Relaxed structures: P-3m1 BaMg2Bi2(0001) on P3221 SiO2(01-11)

5 cells of BaMg2Bi2(0001) on 3 of SiO2(01-11), with [11-20] along [2-1-10]; the film is strained by +0.3% and −2.5% in the plane and +0.9% along its normal. The learned potential PET-MAD placed the film on the substrate, for up to three pairs of terminations. DFT then relaxed up to 6 Å on each side of the interface, with the rest of the substrate held and the rest of the film rigid, and the same atoms of each slab alone.

The interface (15 Ba, 30 Bi, 30 Mg, 108 O and 54 Si atoms), relaxed in r2SCAN+rVV10:
237
Lattice="4.874 0 0 -2.437 20.5212 0 0 0 57.6" pbc="T T F"
O 3.545 5.478 7.221
O 1.108 12.318 7.221
O -1.329 19.159 7.221
O 1.809 3.472 8.02
O -0.628 10.313 8.02
O 1.808 17.153 8.02
Si 2.731 4.816 8.335
Si 0.294 11.656 8.335
Si -2.143 18.496 8.335
O -0.113 1.616 8.485
O 2.324 8.456 8.485
O -0.113 15.297 8.485
Si 1.31 2.265 8.905
Si 3.747 9.106 8.905
Si 1.31 15.946 8.905
O 2.303 0.99 9.034
O -0.134 7.83 9.034
O 2.303 14.671 9.034
O 1.646 5.864 9.124
O -0.791 12.705 9.124
O 1.646 19.545 9.124
Si 3.807 0.562 9.191
Si 1.37 7.403 9.191
Si -1.067 14.243 9.191
O 3.58 4.306 9.693
O 1.143 11.146 9.693
O -1.294 17.987 9.693
O 1.1 2.708 10.466
O 3.537 9.549 10.466
O 1.1 16.389 10.466
O 4.152 0.84 11.136
O 1.715 7.68 11.136
O -0.722 14.52 11.136
Si 3.594 4.703 11.224
Si 1.157 11.543 11.224
Si -1.28 18.384 11.224
O -0.288 5.973 11.508
O 2.149 12.813 11.508
O -0.288 19.654 11.508
Si 0.173 2.236 11.658
Si 2.61 9.077 11.658
Si 0.173 15.917 11.658
O 2.179 5.136 11.859
O -0.258 11.977 11.859
O 2.179 18.817 11.859
O 4.017 3.386 12.087
Si 1.16 6.329 12.078
O 1.58 10.226 12.087
Si -1.277 13.17 12.078
O -0.857 17.067 12.087
Si 1.16 20.01 12.078
O 1.107 1.922 12.914
O 3.544 8.762 12.914
O 1.107 15.603 12.914
O 1.107 6.646 13.654
O -1.33 13.487 13.654
O 1.107 20.327 13.654
Si 1.132 2.183 14.509
Si 3.569 9.024 14.509
Si 1.132 15.864 14.509
O 4.112 5.115 14.658
O 1.675 11.955 14.658
O -0.762 18.796 14.658
O 2.092 3.445 14.83
O -0.345 10.285 14.83
O 2.092 17.125 14.83
Si 0.173 6.402 14.945
Si 2.61 13.243 14.945
Si 0.173 20.083 14.945
O 4.529 2.519 15.06
O 2.092 9.36 15.06
O -0.345 16.2 15.06
O 1.675 0.849 15.232
O -0.762 7.689 15.232
O 1.675 14.53 15.232
Si 3.569 3.78 15.38
Si 1.132 10.621 15.38
Si -1.305 17.461 15.38
O 1.107 6.158 16.235
O -1.33 12.998 16.235
O 1.107 19.839 16.235
O 3.544 4.042 16.976
O 1.107 10.882 16.976
O -1.33 17.723 16.976
Si 1.132 6.419 17.831
Si -1.305 13.259 17.831
Si 1.132 20.1 17.831
O 1.675 2.51 17.979
O -0.762 9.351 17.979
O 1.675 16.191 17.979
O 4.529 0.84 18.151
O 2.092 7.68 18.151
O -0.345 14.521 18.151
Si 2.61 3.797 18.266
Si 0.173 10.638 18.266
Si 2.61 17.478 18.266
O -0.345 6.755 18.381
O 2.092 13.595 18.381
O -0.345 20.436 18.381
O 1.675 5.085 18.554
O -0.762 11.925 18.554
O 1.675 18.765 18.554
Si 1.132 1.176 18.702
Si 3.569 8.016 18.702
Si 1.132 14.857 18.702
O 3.544 3.553 19.557
O 1.107 10.394 19.557
O -1.33 17.234 19.557
O 1.107 1.437 20.297
O 3.544 8.277 20.297
O 1.107 15.118 20.297
Si 3.538 3.873 21.134
Si -1.245 17.538 21.139
O 1.685 6.797 21.237
Si 1.136 10.657 21.151
O -0.387 5.157 21.36
O 2.087 11.933 21.423
O -0.802 13.607 21.357
O -0.259 18.802 21.367
O 1.78 20.501 21.435
Si 2.639 8.048 21.593
Si 0.17 14.878 21.597
Si 0.228 1.314 21.662
O 2.049 4.2 21.659
O -0.337 11.003 21.712
O 2.173 17.895 21.728
O 4.107 2.565 21.873
Si 1.083 5.476 21.933
O 1.725 9.351 21.898
O -0.7 16.214 21.88
Si -1.332 12.241 22.039
Si 1.179 19.132 22.022
O 3.685 7.778 22.811
O 1.062 14.581 22.905
O 1.11 1.266 23.035
O 1.001 5.798 23.49
O -1.455 12.388 23.643
O 1.009 19.34 23.602
Si 3.616 7.948 24.412
Si 1.093 14.88 24.493
Si 1.303 1.34 24.647
O 4.378 4.036 24.715
O 2.062 8.263 24.702
O 2.084 16.136 24.723
O 1.531 10.88 24.786
Si 0.363 5.411 24.919
O -0.761 17.786 24.881
O -0.364 9.18 25.005
Si 2.511 12.172 24.965
Si 0.207 19.082 24.966
O 2.407 2.404 25.113
O -0.368 15.207 25.102
O 4.059 6.596 25.215
O 1.647 13.544 25.237
O -0.833 20.345 25.179
O -0.075 1.58 25.54
Si 1.209 9.423 25.451
Si -1.393 16.423 25.513
Si 3.808 2.95 25.8
O 1.461 5.372 26.01
O 1.258 18.981 26.161
O 3.344 12.005 26.308
Mg 2.416 20.464 26.914
Mg 2.812 6.183 26.979
Mg -0.783 10.581 27.416
Mg 2.691 13.409 27.629
Mg 0.554 18.075 27.8
Bi 1.82 8.815 28.011
Bi -1.917 16.391 28.094
Bi 4.261 4.034 28.235
Bi 2.401 0.181 28.703
Bi 0.224 12.603 29.035
Ba -0.105 6.887 30.539
Ba 2.081 2.902 30.658
Ba 0.044 15.29 30.849
Ba 2.44 19.385 30.79
Ba 2.514 11.116 30.871
Bi -0.042 1.56 32.958
Bi 2.395 5.664 32.958
Bi -0.042 9.769 32.958
Bi 2.395 13.873 32.958
Bi -0.042 17.977 32.958
Mg 2.396 0.21 33.907
Mg -0.041 4.314 33.907
Mg 2.396 8.418 33.907
Mg -0.041 12.523 33.907
Mg 2.396 16.627 33.907
Mg -0.038 1.542 35.913
Mg 2.399 5.646 35.913
Mg -0.038 9.75 35.913
Mg 2.399 13.855 35.913
Mg -0.038 17.959 35.913
Bi 2.397 0.191 36.86
Bi -0.04 4.295 36.86
Bi 2.397 8.399 36.86
Bi -0.04 12.504 36.86
Bi 2.397 16.608 36.86
Ba 2.396 2.928 39.071
Ba -0.041 7.032 39.071
Ba 2.396 11.136 39.071
Ba -0.041 15.241 39.071
Ba 2.396 19.345 39.071
Bi -0.042 1.56 41.28
Bi 2.395 5.664 41.28
Bi -0.042 9.769 41.28
Bi 2.395 13.873 41.28
Bi -0.042 17.977 41.28
Mg 2.396 0.21 42.229
Mg -0.041 4.314 42.229
Mg 2.396 8.418 42.229
Mg -0.041 12.523 42.229
Mg 2.396 16.627 42.229
Mg -0.038 1.542 44.235
Mg 2.399 5.646 44.235
Mg -0.038 9.75 44.235
Mg 2.399 13.855 44.235
Mg -0.038 17.959 44.235
Bi 2.397 0.191 45.182
Bi -0.04 4.295 45.182
Bi 2.397 8.399 45.182
Bi -0.04 12.504 45.182
Bi 2.397 16.608 45.182
Ba 2.397 2.945 47.407
Ba -0.04 7.049 47.407
Ba 2.397 11.153 47.407
Ba -0.04 15.258 47.407
Ba 2.397 19.362 47.407
Bi -0.043 1.586 49.726
Bi 2.394 5.69 49.726
Bi -0.043 9.794 49.726
Bi 2.394 13.898 49.726
Bi -0.043 18.003 49.726
Mg 2.391 0.239 50.31
Mg -0.046 4.343 50.31
Mg 2.391 8.447 50.31
Mg -0.046 12.552 50.31
Mg 2.391 16.656 50.31

The strained slab of P-3m1 BaMg2Bi2(0001) alone (15 Ba, 30 Bi and 30 Mg atoms), relaxed in r2SCAN+rVV10:
75
Lattice="4.874 0 0 -2.437 20.5212 0 0 0 35.84" pbc="T T F"
Mg 0.049 1.92 6.679
Mg 2.484 6.025 6.679
Mg 0.046 10.128 6.678
Mg 2.485 14.232 6.68
Mg 0.048 18.337 6.679
Bi 2.488 0.574 7.263
Bi 0.05 4.679 7.266
Bi 2.487 8.783 7.263
Bi 0.05 12.887 7.266
Bi 2.487 16.991 7.265
Ba 2.489 3.315 9.588
Ba 0.05 7.42 9.589
Ba 2.484 11.524 9.589
Ba 0.049 15.628 9.587
Ba 2.485 19.732 9.591
Bi 0.052 1.972 11.81
Bi 2.489 6.076 11.81
Bi 0.052 10.18 11.81
Bi 2.489 14.284 11.81
Bi 0.052 18.389 11.81
Mg 2.489 0.622 12.758
Mg 0.052 4.726 12.758
Mg 2.489 8.83 12.758
Mg 0.052 12.934 12.758
Mg 2.489 17.038 12.758
Mg 0.055 1.953 14.765
Mg 2.492 6.058 14.765
Mg 0.055 10.162 14.765
Mg 2.492 14.266 14.765
Mg 0.055 18.37 14.765
Bi 2.49 0.603 15.712
Bi 0.053 4.707 15.712
Bi 2.49 8.811 15.712
Bi 0.054 12.915 15.712
Bi 2.491 17.019 15.712
Ba 2.49 3.34 17.922
Ba 0.053 7.444 17.922
Ba 2.49 11.548 17.922
Ba 0.053 15.652 17.922
Ba 2.49 19.757 17.922
Bi 0.052 1.972 20.132
Bi 2.489 6.076 20.132
Bi 0.052 10.18 20.132
Bi 2.489 14.284 20.132
Bi 0.052 18.389 20.132
Mg 2.489 0.622 21.081
Mg 0.052 4.726 21.081
Mg 2.489 8.83 21.081
Mg 0.052 12.934 21.081
Mg 2.489 17.038 21.081
Mg 0.055 1.953 23.087
Mg 2.492 6.058 23.087
Mg 0.055 10.162 23.087
Mg 2.492 14.266 23.087
Mg 0.055 18.37 23.087
Bi 2.49 0.603 24.034
Bi 0.053 4.707 24.034
Bi 2.49 8.811 24.034
Bi 0.054 12.915 24.034
Bi 2.491 17.019 24.034
Ba 2.491 3.356 26.259
Ba 0.054 7.461 26.259
Ba 2.491 11.565 26.259
Ba 0.054 15.669 26.259
Ba 2.491 19.773 26.259
Bi 0.051 1.997 28.578
Bi 2.488 6.102 28.578
Bi 0.051 10.206 28.578
Bi 2.487 14.31 28.578
Bi 0.051 18.414 28.578
Mg 2.485 0.651 29.162
Mg 0.048 4.755 29.162
Mg 2.485 8.859 29.162
Mg 0.048 12.963 29.162
Mg 2.485 17.067 29.162
